Relaxed structures: amorphous SiO2/HfO2 with an oxide layer of 75% C and 25% Sc

Each slab has the added oxide between SiO2 below and HfO2 above. Learned potentials melted, quenched and relaxed it. DFT then relaxed only its middle, for up to 12 steps.

A slab (C6Hf24O111Sc2Si24), relaxed in r2SCAN:
167
Lattice="10.5 0 0 0 10.5 0 0 0 30" pbc="T T F"
O 10.209 9.089 5.341
O 7.659 10.104 5.331
O 9.969 1.146 5.428
O 5.818 1.536 5.446
O 5.078 9.391 5.406
O 4.571 6.675 5.522
O 2.568 8.235 5.541
O 1.618 2.688 5.691
Si 6.171 0 5.907
O 4.926 4.071 5.892
O 2.42 5.132 5.932
Si 9.177 10.267 5.861
Si 4.148 8.184 5.995
O 7.561 3.459 6.08
Si 1.2 8.951 6.055
O 1.77 10.483 6.067
Si 0.911 1.338 6.197
Si 6.017 2.934 6.285
Si 4.015 5.354 6.31
Si 1.333 4.062 6.526
O 10.188 4.301 6.532
Si 8.727 3.839 7.17
O 0.701 8.116 7.359
O 6.209 0.022 7.537
O 9.097 10.41 7.501
O 4.386 8.223 7.618
O 0.667 1.459 7.797
O 5.759 2.565 7.856
O 4.184 5.686 7.919
O 1.819 3.884 8.047
O 8.077 5.046 8.031
O 8.884 2.545 8.143
Si 9.695 1.157 8.387
Si 5.887 1.155 8.646
Si 4.749 7.035 8.678
O 6.361 6.863 8.888
Si 0.97 7.788 8.894
O 1.415 6.235 9.109
Si 7.34 5.64 9.337
O 2.155 8.822 9.302
O 4.529 0.783 9.449
Si 1.744 4.678 9.428
O 7.035 1.277 9.793
O 9.845 0.732 9.914
O 10.271 8.106 9.937
O 6.348 4.642 10.172
O 4.106 7.422 10.154
O 0.584 3.944 10.294
O 3.117 4.462 10.268
O 8.558 5.975 10.35
Si 2.93 8.453 10.672
Si 4.239 0.695 11.045
Si 7 1.36 11.422
O 3.472 9.811 11.363
Si 9.848 0.667 11.522
O 3.468 2.05 11.478
Si 0.135 8.208 11.531
Si 3.357 3.666 11.663
O 1.755 7.833 11.655
Si 6.325 4.338 11.771
O 6.832 8.352 11.801
O 5.631 0.627 11.883
Si 0.471 3.566 11.876
Si 8.841 5.801 11.942
O 8.311 0.671 12.034
O 6.983 2.878 11.964
O 10.484 9.756 12.017
O 0.118 1.99 12.069
O 4.76 4.261 12.28
O 9.68 7.159 12.341
O 9.79 4.55 12.379
O 1.966 3.861 12.526
O 7.32 5.425 12.519
C 5.972 8.095 12.536
O 5.086 7.828 13.237
O 6.685 1.669 14.743
O 7.8 8.53 14.681
O 9.884 3.049 14.921
O 2.562 2.168 15.283
O 9.281 5.195 15.278
O 4.794 9.93 15.516
C 7.195 1.086 15.595
C 9.261 3.971 15.557
C 3.324 2.955 15.685
C 8.156 8.035 15.725
O 9.505 7.845 15.987
O 0.473 0.474 16.138
O 4.089 3.71 16.133
C 4.461 9.205 16.343
O 7.71 0.493 16.469
O 8.756 3.546 16.72
O 7.395 7.674 16.702
Hf 0.175 2.308 16.814
Sc 0.061 5.998 16.782
O 1.413 7.539 16.809
O 1.149 4.198 16.851
Hf 0.226 9.226 16.916
O 4.097 8.5 17.198
O 9.478 1.766 18.34
O 9.061 5.941 18.315
O 9.229 9.354 18.322
O 1.44 2.313 18.497
O 6.758 2.247 18.623
O 3.571 5.825 18.563
O 6.503 5.791 18.553
O 1.332 9.314 18.61
Sc 7.777 4.126 18.696
Hf 2.273 4.18 18.716
O 1.053 5.882 18.699
O 6.632 9.367 18.685
Hf 2.369 7.496 18.762
Hf 7.707 7.521 18.759
Hf 7.886 0.521 18.925
O 4.269 0.577 19.643
O 4.03 3.693 19.663
O 3.991 7.861 19.925
O 9.274 3.961 20.025
Hf 5.141 5.759 19.968
Hf 0.096 2.141 20.082
Hf 5.312 2.229 20.082
Hf 5.211 9.422 20.13
Hf 10.185 5.805 20.157
O 9.185 7.606 20.248
Hf 10.485 9.358 20.155
O 9.211 0.484 20.422
O 1.295 4.041 20.514
O 6.456 4.113 20.529
O 6.471 7.458 20.507
O 1.215 0.525 20.641
O 6.63 0.557 20.623
O 1.267 7.545 20.55
O 0.101 2.287 22.21
O 5.352 2.289 22.215
O 0.106 5.79 22.213
O 5.355 5.788 22.214
O 0.104 9.292 22.213
O 5.355 9.291 22.215
O 2.63 2.289 22.412
O 7.88 2.288 22.41
O 2.633 5.787 22.411
O 7.883 5.788 22.408
O 2.632 9.289 22.411
O 7.881 9.289 22.417
Hf 1.519 0.538 22.696
Hf 6.769 0.538 22.7
Hf 1.519 4.038 22.697
Hf 6.768 4.038 22.697
Hf 1.521 7.538 22.697
Hf 6.77 7.538 22.699
Hf 4.104 2.288 23.802
Hf 9.356 2.287 23.798
Hf 4.107 5.787 23.8
Hf 9.355 5.787 23.798
Hf 4.106 9.289 23.8
Hf 9.359 9.287 23.801
O 0.154 0.539 24.17
O 2.961 0.539 24.223
O 5.402 0.54 24.172
O 8.213 0.54 24.226
O 0.151 4.038 24.168
O 2.96 4.039 24.226
O 5.402 4.037 24.171
O 8.211 4.038 24.221
O 0.153 7.54 24.169
O 2.962 7.539 24.223
O 5.403 7.536 24.171
O 8.212 7.535 24.225

A slab (C6Hf24O111Sc2Si24), relaxed in r2SCAN:
167
Lattice="10.5 0 0 0 10.5 0 0 0 30" pbc="T T F"
O 7.376 3.233 5.034
O 6.539 0.26 5.442
Si 7.037 1.801 5.819
O 9.09 5.178 5.934
O 6.461 5.6 5.988
Si 7.638 4.477 6.075
O 8.537 1.467 6.347
O 4.227 7.091 6.448
O 10.352 9.984 6.404
O 6.605 8.215 6.507
O 0.634 2.072 6.627
O 5.668 2.308 6.559
O 10.481 7.232 6.662
Si 6.073 9.755 6.659
Si 5.798 6.813 6.817
O 4.453 9.65 6.796
Si 9.944 0.983 6.933
O 2.06 8.692 6.929
O 3.15 3.108 7.024
O 0.946 4.693 7.036
Si 10.15 5.696 7.059
Si 0.469 8.68 7.179
Si 3.575 8.362 7.266
Si 1.544 3.213 7.365
O 7.687 3.846 7.573
Si 4.573 2.698 7.685
O 6.627 10.364 8.074
O 5.784 6.479 8.424
O 9.738 0.863 8.534
O 4.537 1.378 8.641
O 5.279 3.87 8.599
O 9.519 5.755 8.553
O 0.088 8.867 8.761
O 3.736 7.984 8.855
O 1.504 2.949 8.953
Si 6.876 3.673 8.957
Si 5.978 0.838 9.206
O 6.968 2.124 9.458
Si 10.442 10.297 9.527
Si 4.808 7.001 9.617
O 1.462 0.359 9.732
O 7.483 4.763 9.961
Si 8.9 5.58 10.04
Si 1.724 1.904 10.161
O 4.225 5.741 10.499
O 5.789 0.124 10.613
O 5.583 7.891 10.725
O 8.635 7 10.82
O 9.519 10.241 10.843
O 3.182 2.041 10.873
O 9.865 4.714 11.015
O 0.601 2.212 11.269
O 1.989 8.684 11.667
Si 4.476 5.358 12.083
C 1.684 7.667 12.139
Si 5.922 0.285 12.197
Si 5.515 7.924 12.349
Si 3.501 2.438 12.413
Si 8.503 7.264 12.437
Si 9.094 10.294 12.403
O 3.53 4.072 12.47
O 7.516 0.337 12.608
O 8.157 3.373 12.589
Si 9.403 4.379 12.561
O 5.924 4.859 12.568
O 1.376 6.643 12.594
O 5.087 1.7 12.658
O 4.351 6.858 12.815
O 5.215 9.465 12.829
Si 0.619 2.096 12.884
O 6.966 7.5 12.893
O 9.206 8.71 12.859
O 10.114 0.809 13.209
O 9.071 5.906 13.162
O 2.223 1.898 13.288
O 0.093 3.567 13.361
Hf 6.494 3.384 13.742
O 2.091 9.275 14.585
O 4.846 3.09 14.9
C 3.122 9.006 15.053
O 7.581 3.658 15.309
O 4.148 8.709 15.52
O 0.196 5.434 15.738
O 7.604 8.966 15.688
O 6.288 6.285 15.832
C 8.731 8.71 15.842
C 1.343 5.41 15.877
O 1.066 2.598 15.978
O 9.86 8.477 15.96
O 2.502 5.426 16.056
C 5.498 6.465 16.641
O 6.54 1.398 16.707
Hf 4.758 2.396 16.712
O 3.463 0.991 16.815
O 9.888 1.293 16.764
C 0.579 1.921 16.843
Sc 8.233 2.616 16.781
O 4.685 6.663 17.465
O 4.29 3.958 18.007
O 1.107 1.684 18.05
O 8.858 3.988 18.141
O 8.606 6.851 18.248
O 1.312 6.811 18.298
O 4.827 9.454 18.341
Hf 6.56 0.126 18.428
O 1.29 4.31 18.409
O 8.377 9.571 18.369
O 1.329 9.721 18.526
Hf 2.932 5.448 18.585
Hf 3.16 0.302 18.664
Hf 10.09 5.702 18.705
Hf 9.989 0.311 18.845
O 8.031 1.546 18.831
O 5.14 1.503 18.895
O 3.285 7.043 19.807
Hf 8.329 8.057 19.822
Hf 1.292 2.99 19.94
Hf 8.4 3.161 19.948
Hf 1.39 8.194 19.887
O 2.881 1.808 19.958
Sc 4.71 3.12 19.966
O 6.525 7.15 19.954
Hf 4.934 8.248 20.003
O 10.149 1.814 20.169
O 10.155 7.042 20.246
O 6.582 3.916 20.325
O 6.559 9.741 20.345
O 3.023 4.411 20.353
O 10.055 4.4 20.405
O 3.108 9.537 20.408
O 10.074 9.539 20.393
O 1.336 3.166 22.058
O 4.83 3.167 22.056
O 8.333 3.171 22.052
O 1.33 8.417 22.054
O 4.839 8.418 22.053
O 8.329 8.419 22.055
O 4.835 0.442 22.248
O 8.333 0.447 22.239
O 1.335 5.692 22.25
O 4.833 5.694 22.246
O 8.332 5.694 22.247
O 1.332 0.442 22.255
Hf 3.083 4.577 22.542
Hf 6.582 4.579 22.537
Hf 10.082 4.58 22.538
Hf 3.082 9.829 22.538
Hf 6.585 9.827 22.537
Hf 10.08 9.829 22.538
Hf 1.333 1.915 23.642
Hf 4.835 1.911 23.639
Hf 8.332 1.913 23.634
Hf 1.333 7.163 23.638
Hf 4.834 7.163 23.637
Hf 8.332 7.164 23.639
O 3.082 3.205 24.016
O 6.581 3.204 24.008
O 10.081 3.207 24.009
O 3.083 8.456 24.006
O 6.582 8.455 24.013
O 10.078 8.456 24.01
O 3.084 0.764 24.065
O 6.587 0.762 24.062
O 10.078 0.765 24.065
O 3.084 6.015 24.065
O 6.581 6.013 24.064
O 10.082 6.015 24.064

A slab (C6Hf24O111Sc2Si24), relaxed in r2SCAN:
167
Lattice="10.5 0 0 0 10.5 0 0 0 30" pbc="T T F"
O 6.931 1.698 5.206
O 6.355 4.455 5.436
O 7.755 9.486 5.431
O 8.863 3.273 5.555
O 6.727 7.056 5.705
O 9.401 7.14 5.793
Si 7.271 3.165 5.85
Si 6.895 0.259 6.008
O 0.881 2.665 6.043
O 5.298 10.439 6.01
O 4.234 6.1 6.12
Si 8.002 7.991 6.092
Si 5.842 5.8 6.251
O 1.516 6.285 6.259
O 3.029 1.208 6.628
Si 10.006 3.238 6.692
O 3.01 3.944 6.651
Si 2.876 5.554 6.844
Si 10.464 6.344 6.8
Si 2.219 2.569 6.962
O 10.113 4.796 7.138
Si 4.367 0.51 7.214
O 7.133 3.147 7.463
O 7.339 0.576 7.567
O 8.03 8.326 7.677
O 6.109 5.636 7.838
O 9.803 2.257 8.011
O 5.075 1.674 8.116
O 10.271 7.116 8.223
O 4.183 9.731 8.176
Si 6.678 1.872 8.334
O 2.779 5.827 8.444
O 1.797 2.549 8.542
Si 8.895 7.682 8.882
O 5.204 7.636 9.14
Si 0.376 2.24 9.285
Si 6.251 6.399 9.264
O 7.835 6.664 9.555
Si 4.668 9.117 9.566
O 7.06 1.888 9.893
O 9.421 8.796 9.888
Si 2.704 5.582 10.031
O 6.085 9.705 10.151
O 0.958 1.112 10.346
O 10.032 3.16 10.329
O 3.523 4.325 10.509
O 1.132 5.548 10.494
O 3.417 9.358 10.624
O 5.816 5.796 10.743
O 3.406 6.87 10.82
Si 9.7 8.424 11.431
Si 6.774 1.879 11.513
Si 4.847 6.772 11.623
Si 6.724 9.385 11.632
O 0.739 8.915 11.662
O 9.768 6.862 11.82
Si 1.383 1.5 11.909
O 5.419 2.587 11.878
Si 9.592 3.01 11.894
Si 0.376 5.688 11.919
Si 2.329 9.276 11.857
O 8.253 8.916 12.048
O 8.038 2.709 12.126
O 5.696 8.122 12.077
O 6.723 0.39 12.233
O 2.237 2.788 12.294
Sc 3.96 3.694 12.295
O 2.223 0.249 12.503
O 10.05 4.432 12.511
O 10.412 1.779 12.601
O 1.539 6.023 12.999
O 4.237 6.033 12.996
O 2.9 8.323 13.065
Si 2.834 6.778 13.566
O 4.356 3.625 14.541
O 2.163 1.835 15.047
C 1.844 2.952 14.976
O 1.504 4.067 14.993
O 6.086 7.012 15.133
O 5.352 1.73 15.249
O 2.734 6.703 15.158
O 1.331 9.634 15.317
C 4.692 2.821 15.416
C 2.442 9.714 15.585
O 8.433 1.014 15.794
C 6.702 7.695 15.817
O 8.61 5.985 15.93
O 3.571 9.807 15.897
C 9.441 1.363 16.24
O 7.282 8.472 16.487
O 10.466 1.73 16.686
O 4.309 3.009 16.695
C 9.008 5.178 16.73
Hf 1.811 6.151 16.806
Sc 4.936 0.834 17.049
O 10.318 4.947 16.977
O 0.651 7.617 17.299
O 8.199 4.387 17.475
O 2.12 4.33 17.886
O 3.173 6.932 17.909
O 3.417 1.135 18.29
O 5.486 9.773 18.34
O 6.02 1.845 18.44
Hf 0.281 3.516 18.538
O 8.99 9.903 18.533
O 5.791 7.244 18.616
O 8.881 7.335 18.627
Hf 3.569 3.148 18.666
Hf 7.306 8.607 18.88
Hf 0.149 8.681 18.865
O 2.096 9.364 18.885
O 9.118 2.341 18.967
Hf 7.228 3.396 18.985
Hf 3.929 8.379 18.986
O 5.184 4.329 19.217
O 1.632 2.445 19.53
O 10.387 4.737 19.915
Hf 2.298 0.566 20.095
Hf 8.908 0.712 20.135
Hf 5.53 0.741 20.181
O 7.492 4.933 20.217
Hf 5.693 6.05 20.203
Hf 9.146 6.213 20.241
O 0.301 0.085 20.273
O 7.217 10.065 20.34
O 3.992 9.984 20.512
O 3.982 2.177 20.581
O 4.067 7.26 20.61
O 0.141 7.624 20.569
O 7.264 2.15 20.662
O 7.323 7.452 20.656
O 2.123 1.023 22.297
O 5.625 1.024 22.297
O 9.121 1.017 22.294
O 2.117 6.272 22.295
O 5.623 6.274 22.292
O 9.126 6.267 22.293
O 2.123 3.548 22.485
O 5.623 3.55 22.483
O 9.123 3.543 22.489
O 2.123 8.798 22.486
O 5.622 8.8 22.484
O 9.124 8.794 22.486
Hf 0.373 2.429 22.778
Hf 3.873 2.433 22.778
Hf 7.372 2.43 22.779
Hf 0.372 7.678 22.779
Hf 3.871 7.684 22.775
Hf 7.372 7.681 22.774
Hf 2.122 5.016 23.877
Hf 5.623 5.017 23.874
Hf 9.123 5.015 23.877
Hf 2.123 10.265 23.878
Hf 5.624 10.266 23.877
Hf 9.123 10.264 23.877
O 0.371 1.055 24.249
O 3.873 1.058 24.249
O 3.871 6.308 24.245
O 7.372 6.308 24.245
O 7.373 1.057 24.253
O 0.374 3.864 24.304
O 3.873 3.867 24.303
O 7.37 3.867 24.304
O 0.37 6.306 24.254
O 0.373 9.114 24.305
O 3.874 9.116 24.305
O 7.372 9.115 24.3

A slab (C6Hf24O111Sc2Si24), relaxed in r2SCAN:
167
Lattice="10.5 0 0 0 10.5 0 0 0 30" pbc="T T F"
O 0.493 5.216 5.205
O 2.573 7.153 5.393
O 10.473 7.84 5.648
O 10.097 2.412 5.808
Si 1.056 6.641 5.83
O 5.292 7.533 5.912
O 3.752 9.564 5.945
O 7.954 8.522 6.058
Si 0.107 3.94 6.197
Si 3.743 7.962 6.245
O 7.368 5.939 6.272
O 5.491 1.182 6.411
Si 6.806 7.455 6.528
O 10.063 10.273 6.535
Si 9.496 8.738 6.6
O 2.925 1.389 6.684
Si 4.159 0.345 6.837
O 8.011 1.134 6.945
Si 9.605 1.288 6.917
O 1.523 3.655 6.901
O 6.892 3.44 7.065
O 9.396 4.462 7.135
Si 6.64 1.864 7.342
Si 7.82 4.749 7.298
O 1.114 6.364 7.422
Si 2.595 2.684 7.574
O 3.295 7.754 7.809
O 3.906 3.559 7.893
O 6.683 7.696 8.14
O 9.544 8.254 8.161
O 10.08 1.79 8.411
O 5.128 5.672 8.361
O 4.412 10.347 8.373
Si 2.109 6.927 8.554
O 7.615 5.301 8.816
O 6.284 1.548 8.908
O 2.072 2.208 9.011
Si 4.027 4.717 9.014
Si 6.416 6.373 9.024
O 2.713 5.627 9.315
Si 5.157 0.612 9.626
Si 0.597 2.045 9.636
O 1.269 7.885 9.551
Si 10.143 8.045 9.639
O 0.069 3.388 10.383
O 4.541 4.081 10.415
O 9.598 6.697 10.371
O 4.11 1.526 10.47
O 6.133 6.683 10.553
O 9.693 9.285 10.578
O 5.905 10.065 10.625
O 0.87 0.941 10.795
Si 3.824 2.924 11.298
O 7.576 2.678 11.469
O 2.336 3.558 11.588
Si 0.724 3.739 11.838
O 3.32 8.567 11.874
Si 9.489 6.376 11.967
Si 6.491 6.671 12.109
Si 9.421 9.371 12.189
Si 6.318 9.752 12.174
O 0.013 5.137 12.316
O 7.948 5.981 12.338
C 2.886 7.565 12.275
Si 1.01 0.992 12.425
O 7.934 10.047 12.399
C 7.556 2.624 12.616
O 6.267 8.184 12.581
O 4.457 2.557 12.743
O 2.453 6.56 12.653
O 9.673 7.831 12.716
O 0.401 2.474 12.848
O 5.439 5.677 12.874
O 0.01 10.318 12.935
O 2.531 0.785 12.977
O 5.285 0.105 13.089
Si 4.072 1.149 13.51
O 7.548 2.551 13.784
C 5.301 5.613 14.22
O 5.23 4.426 14.668
O 2.177 3.71 14.844
O 5.269 6.657 14.874
O 4.092 1.337 15.097
Sc 6.716 3.527 15.644
O 8.515 4.677 15.619
C 1.88 2.993 15.692
O 2.68 7.31 15.693
O 5.139 9.352 16.287
C 2.389 6.33 16.418
O 1.567 2.237 16.53
C 8.074 5.415 16.564
O 1.232 5.822 16.649
O 6.383 2.021 16.808
O 6.751 5.22 16.794
Sc 4.66 7.507 16.795
Hf 4.762 0.569 16.884
O 3.348 5.805 17.172
O 8.645 6.179 17.358
O 3.169 0.456 18.281
O 3.495 8.116 18.365
O 5.809 7.121 18.498
O 0.442 3.733 18.64
O 0.598 0.29 18.739
O 5.776 0.476 18.682
O 2.916 3.691 18.674
O 8.146 3.809 18.717
Hf 1.723 5.402 18.721
O 5.625 3.888 18.794
O 0.843 7.401 18.817
Hf 6.841 2.219 18.933
Hf 1.773 2.06 19.046
Hf 6.948 5.528 18.965
Hf 1.911 9.155 19.023
O 8.746 8.989 19.782
O 8.511 1.733 19.973
Hf 9.636 3.834 20.128
O 3.267 5.785 20.068
Hf 4.564 7.509 20.104
Hf 9.7 0.153 20.223
Hf 4.249 3.932 20.227
O 8.556 5.811 20.176
Hf 9.837 7.389 20.207
Hf 4.505 0.305 20.257
O 3.224 1.997 20.452
O 3.181 9.243 20.527
O 0.54 5.461 20.572
O 0.494 2.131 20.661
O 5.777 2.127 20.679
O 5.763 5.637 20.674
O 0.613 9.091 20.732
O 5.709 9.116 20.705
O 9.871 0.349 22.319
O 4.62 0.352 22.323
O 4.621 3.856 22.326
O 9.872 3.851 22.315
O 9.869 7.35 22.316
O 4.62 7.352 22.326
O 1.9 0.349 22.523
O 7.15 0.348 22.51
O 1.902 3.847 22.52
O 7.151 3.849 22.511
O 7.147 7.346 22.518
O 1.901 7.35 22.521
Hf 0.788 2.098 22.805
Hf 6.035 2.098 22.801
Hf 0.788 5.598 22.801
Hf 6.033 5.596 22.809
Hf 0.787 9.098 22.804
Hf 6.035 9.098 22.803
Hf 3.375 0.348 23.911
Hf 8.621 0.346 23.902
Hf 3.373 3.848 23.912
Hf 8.623 3.846 23.9
Hf 3.373 7.349 23.913
Hf 8.624 7.345 23.902
O 2.228 2.099 24.337
O 4.671 2.102 24.278
O 7.477 2.096 24.324
O 9.919 2.101 24.276
O 2.227 5.599 24.332
O 4.67 5.599 24.287
O 7.478 5.594 24.33
O 9.919 5.596 24.273
O 2.229 9.099 24.336
O 4.672 9.101 24.282
O 7.479 9.099 24.325
O 9.92 9.095 24.276

A slab (C6Hf24O111Sc2Si24), relaxed in r2SCAN:
167
Lattice="10.5 0 0 0 10.5 0 0 0 30" pbc="T T F"
O 1.396 0.926 5.319
O 4.021 1.155 5.361
O 2.792 8.955 5.366
O 6.609 2.054 5.515
O 0.823 3.657 5.625
Si 2.76 0.124 5.779
O 9.337 1.757 5.766
O 4.261 6.503 5.816
O 4.731 3.863 5.889
Si 0.438 2.083 6.009
Si 5.057 2.26 6.047
O 1.676 6.366 6.214
Si 2.963 7.455 6.197
O 9.622 5.495 6.426
Si 7.914 2.068 6.52
Si 0.707 5.04 6.563
Si 5.08 5.308 6.614
O 6.716 5.609 6.627
O 8.079 3.522 7.224
Si 8.201 5.135 7.196
O 2.84 0.066 7.399
O 0.707 1.94 7.591
O 7.493 1.018 7.71
O 5.08 1.998 7.66
O 3.342 8.028 7.674
O 5.368 9.921 7.973
O 1.086 4.467 8.075
O 4.499 5.243 8.144
Si 3.788 9.513 8.167
Si 6.01 0.874 8.389
O 8.447 5.785 8.653
Si 0.792 3.009 8.794
O 9.809 2.864 9.434
O 3.48 9.661 9.739
Si 4.738 5.239 9.765
O 6.057 1.332 9.939
O 1.88 2.58 9.884
O 9.566 7.84 9.881
Si 8.973 6.331 10.055
O 5.706 3.985 10.219
O 5.371 6.676 10.233
O 8.612 0.573 10.457
O 0.947 9.494 10.539
O 3.351 5.03 10.582
Si 9.259 2.064 10.717
O 10.131 5.434 10.772
Si 6.362 2.659 10.854
O 6.774 8.891 11.01
Si 2.479 9.759 10.983
O 7.768 6.428 11.12
O 7.939 2.91 11.16
Si 10.261 8.592 11.153
Si 6.43 7.3 11.314
Si 1.704 2.096 11.435
Si 7.835 10.05 11.496
O 2.459 0.7 11.667
O 0.074 2.009 11.717
O 2.99 8.611 12.037
Si 2.967 4.66 12.128
O 0.438 7.534 12.137
O 9.132 9.292 12.082
Si 0.185 5.955 12.227
O 5.742 2.252 12.329
O 2.603 3.098 12.309
O 7.084 0.439 12.625
O 1.607 5.357 12.592
O 5.924 7.071 12.841
O 4.187 5.104 13.08
C 6.366 1.424 13.191
C 3.667 8.734 13.188
O 9.544 5.654 13.305
O 4.237 9.72 13.557
Si 4.792 6.416 13.828
O 3.611 7.584 13.87
O 6.304 1.553 14.372
O 1.316 9.852 14.354
Si 9.194 6.115 14.81
O 9.041 7.832 14.873
O 0.142 2.135 15.045
O 3.849 2.761 15.347
O 7.831 5.483 15.29
O 5.104 6.072 15.357
C 1.747 10.203 15.365
O 10.495 5.846 15.703
C 9.928 2.627 15.806
C 4.809 3.036 15.91
C 8.996 8.304 16.096
O 2.186 0.081 16.38
O 9.455 9.414 16.425
O 5.775 3.342 16.506
O 9.191 3.135 16.552
Sc 6.817 6.109 16.841
O 2.335 7.848 16.828
Sc 3.946 6.698 17.037
O 8.53 7.539 17.049
O 5.744 7.771 17.303
O 2.545 5.173 17.413
Hf 0.906 6.316 17.373
O 4.957 5.384 18.318
O 7.561 4.989 18.427
Hf 2.181 9.142 18.515
O 7.501 2.391 18.636
O 3.948 2.718 18.608
O 0.258 4.897 18.556
O 4.051 10.233 18.556
O 0.508 10.329 18.552
O 0.492 2.466 18.655
O 0.567 7.831 18.666
Hf 9.336 9.035 18.747
O 7.401 9.945 18.667
Hf 5.814 3.518 18.908
Hf 2.106 3.696 18.914
Hf 9.236 3.547 19.01
Hf 5.613 8.919 18.959
O 3.581 7.669 19.102
O 8.668 7.545 19.779
Hf 7.487 0.923 20.158
Hf 0.518 1.021 20.191
Hf 3.955 1.056 20.166
Hf 4.241 6.106 20.177
Hf 7.597 6.08 20.243
O 5.915 7.346 20.211
O 2.25 2.141 20.411
O 5.728 2.078 20.359
O 9.236 2.055 20.415
O 2.611 4.88 20.417
O 2.267 10.031 20.498
O 9.295 10.076 20.535
O 5.806 4.725 20.608
O 9.019 4.671 20.629
O 5.714 10.107 20.652
O 0.525 0.713 22.279
O 4.035 0.713 22.282
O 7.525 0.713 22.282
O 0.529 5.964 22.279
O 4.033 5.962 22.281
O 7.527 5.963 22.281
O 0.529 3.433 22.469
O 4.031 3.432 22.471
O 7.534 3.433 22.473
O 0.525 8.684 22.483
O 4.029 8.683 22.48
O 7.523 8.682 22.481
Hf 2.281 4.547 22.757
Hf 5.782 4.55 22.757
Hf 9.281 4.548 22.759
Hf 2.277 9.795 22.764
Hf 5.777 9.8 22.769
Hf 9.274 9.796 22.766
Hf 0.527 1.96 23.863
Hf 4.029 1.961 23.864
Hf 7.529 1.962 23.866
Hf 0.526 7.207 23.869
Hf 4.028 7.208 23.869
Hf 7.524 7.207 23.87
O 2.277 0.661 24.236
O 5.778 0.665 24.245
O 9.275 0.662 24.238
O 2.277 5.908 24.235
O 5.778 5.91 24.239
O 9.278 5.91 24.237
O 2.278 3.103 24.282
O 5.78 3.107 24.284
O 9.282 3.105 24.288
O 2.277 8.351 24.292
O 5.774 8.354 24.298
O 9.273 8.351 24.293
